Relaxed structures: Fm-3m Rh(100) on R-3m MgCN2(01-12)

7 cells of Rh(100) on 3 of MgCN2(01-12), with [01-3] along [20-2-1]; the film is strained by +1.8% and −4.0% in the plane and +0.9% along its normal. The learned potential PET-MAD placed the film on the substrate, for up to three pairs of terminations. DFT then relaxed up to 6 Å on each side of the interface, with the rest of the substrate held and the rest of the film rigid, and the same atoms of each slab alone.

The interface (C21Mg21N42Rh49), relaxed in r2SCAN+rVV10:
133
Lattice="3.2429 5.0642 0 -6.4857 5.0642 0 0 0 43.2" pbc="T T F"
N -1.623 2.479 6.631
N -4.866 7.543 6.631
N -1.623 7.543 6.631
C -1.621 1.314 6.957
C -4.864 6.379 6.957
C -1.621 6.379 6.957
Mg -3.244 3.781 7.071
Mg -0.001 3.781 7.071
Mg -3.244 8.845 7.071
N -4.865 5.197 7.325
N -1.622 5.197 7.325
N 1.621 5.197 7.325
N -3.244 3.556 9.203
N -0.001 3.556 9.203
N -3.244 8.62 9.203
C -0.001 2.411 9.617
Mg -4.866 4.945 9.566
Mg -1.623 4.945 9.566
Mg 1.62 4.945 9.566
C -3.244 7.475 9.617
C -0.001 7.475 9.617
N -0.001 1.263 10.029
N -3.244 6.327 10.029
N -0.001 6.327 10.029
N -4.864 4.582 11.748
N -1.621 4.582 11.748
N 1.621 4.582 11.748
Mg 0 0.911 12.201
C -1.621 3.443 12.201
C 1.621 3.443 12.201
Mg -3.243 5.975 12.201
Mg 0 5.975 12.201
C -1.621 8.507 12.201
N -1.621 2.304 12.654
N -4.864 7.369 12.654
N -1.621 7.369 12.654
N 0 0.556 14.358
N -3.243 5.62 14.358
N 0 5.62 14.358
Mg -1.621 1.949 14.811
C -3.243 4.481 14.811
C 0 4.481 14.811
Mg -4.864 7.013 14.811
Mg -1.621 7.013 14.811
C -3.243 9.546 14.811
N -3.243 3.343 15.264
N 0 3.343 15.264
N -3.243 8.407 15.264
N -1.621 1.594 16.967
N -4.864 6.658 16.967
N -1.621 6.658 16.967
Mg -3.243 2.988 17.42
Mg 0 2.988 17.42
C -4.864 5.52 17.42
C -1.621 5.52 17.42
C 1.621 5.52 17.42
Mg -3.243 8.052 17.42
N -4.864 4.381 17.873
N -1.621 4.381 17.873
N 1.621 4.381 17.873
N -3.245 2.612 19.58
N -0.009 2.62 19.585
N -3.253 7.692 19.578
C -0.022 1.487 20.044
Mg -4.875 4.028 20.014
Mg -1.633 4.024 20.022
Mg 1.606 4.01 20.041
C -0.009 6.546 20.046
C -3.253 6.557 20.032
N -0.032 0.352 20.503
N -3.254 5.42 20.485
N -0.017 5.414 20.514
N -1.623 8.731 22.133
N 1.595 3.587 22.224
N -1.639 3.655 22.192
C -1.657 2.52 22.642
C -1.685 7.617 22.629
Mg -3.258 5.033 22.65
Mg -0.035 5.047 22.679
Mg 3.211 5.026 22.66
C -4.899 7.537 22.734
N -1.667 1.358 23.046
N -1.738 6.474 23.087
N -4.907 6.379 23.162
Rh -4.582 5.572 25.164
Rh 1.457 6.283 25.185
Rh -2.186 7.035 25.199
Rh 0.556 2.734 25.349
Rh -3.128 3.443 25.346
Rh -0.826 4.848 25.382
Rh -3.595 9.215 25.36
Rh -4.045 7.393 27.145
Rh -1.75 8.857 27.119
Rh 0.089 0.894 27.169
Rh -1.296 3.049 27.173
Rh 1.022 4.508 27.164
Rh -2.714 5.231 27.16
Rh -0.356 6.687 27.16
Rh 0.556 2.692 29.081
Rh -3.155 3.42 29.074
Rh -0.832 4.872 29.072
Rh -4.539 5.592 29.071
Rh 1.482 6.311 29.065
Rh -2.229 7.034 29.07
Rh -3.607 9.205 29.063
Rh 0.091 0.886 30.986
Rh -1.298 3.056 30.986
Rh 1.018 4.503 30.986
Rh -2.688 5.226 30.986
Rh -0.372 6.673 30.986
Rh -4.078 7.397 30.986
Rh -1.762 8.844 30.986
Rh 0.556 2.695 32.898
Rh -3.15 3.418 32.898
Rh -0.834 4.865 32.898
Rh -4.54 5.589 32.898
Rh 1.482 6.312 32.898
Rh -2.224 7.036 32.898
Rh -3.613 9.206 32.898
Rh 0.092 0.885 34.8
Rh -1.297 3.055 34.8
Rh 1.019 4.502 34.8
Rh -2.687 5.226 34.8
Rh -0.371 6.673 34.8
Rh -4.077 7.396 34.8
Rh -1.761 8.843 34.8
Rh 0.559 2.694 36.639
Rh -3.147 3.418 36.639
Rh -0.831 4.865 36.639
Rh -4.537 5.588 36.639
Rh 1.485 6.312 36.639
Rh -2.221 7.035 36.639
Rh -3.61 9.205 36.639

The strained slab of Fm-3m Rh(100) alone (Rh49), relaxed in r2SCAN+rVV10:
49
Lattice="3.2429 5.0642 0 -6.4857 5.0642 0 0 0 25.6" pbc="T T F"
Rh 0.495 2.658 7.146
Rh -3.211 3.383 7.146
Rh -0.898 4.827 7.146
Rh -4.604 5.55 7.146
Rh 1.418 6.274 7.147
Rh -2.287 6.998 7.146
Rh -3.677 9.169 7.146
Rh 0.026 0.848 8.986
Rh -1.363 3.019 8.987
Rh 0.952 4.466 8.988
Rh -2.754 5.189 8.987
Rh -0.437 6.636 8.986
Rh -4.143 7.359 8.987
Rh -1.827 8.806 8.987
Rh 0.488 2.658 10.892
Rh -3.218 3.381 10.892
Rh -0.901 4.828 10.892
Rh -4.608 5.551 10.892
Rh 1.415 6.275 10.892
Rh -2.291 6.998 10.891
Rh -3.681 9.169 10.892
Rh 0.026 0.849 12.801
Rh -1.364 3.019 12.801
Rh 0.952 4.466 12.801
Rh -2.754 5.19 12.801
Rh -0.437 6.637 12.801
Rh -4.144 7.36 12.801
Rh -1.827 8.807 12.801
Rh 0.49 2.658 14.713
Rh -3.216 3.382 14.713
Rh -0.899 4.829 14.713
Rh -4.606 5.552 14.713
Rh 1.417 6.276 14.713
Rh -2.289 6.999 14.713
Rh -3.679 9.169 14.713
Rh 0.027 0.849 16.615
Rh -1.363 3.019 16.615
Rh 0.953 4.466 16.615
Rh -2.753 5.189 16.615
Rh -0.436 6.636 16.615
Rh -4.143 7.359 16.615
Rh -1.826 8.807 16.615
Rh 0.493 2.658 18.454
Rh -3.213 3.381 18.454
Rh -0.896 4.828 18.454
Rh -4.603 5.551 18.454
Rh 1.42 6.275 18.454
Rh -2.286 6.998 18.454
Rh -3.676 9.169 18.454
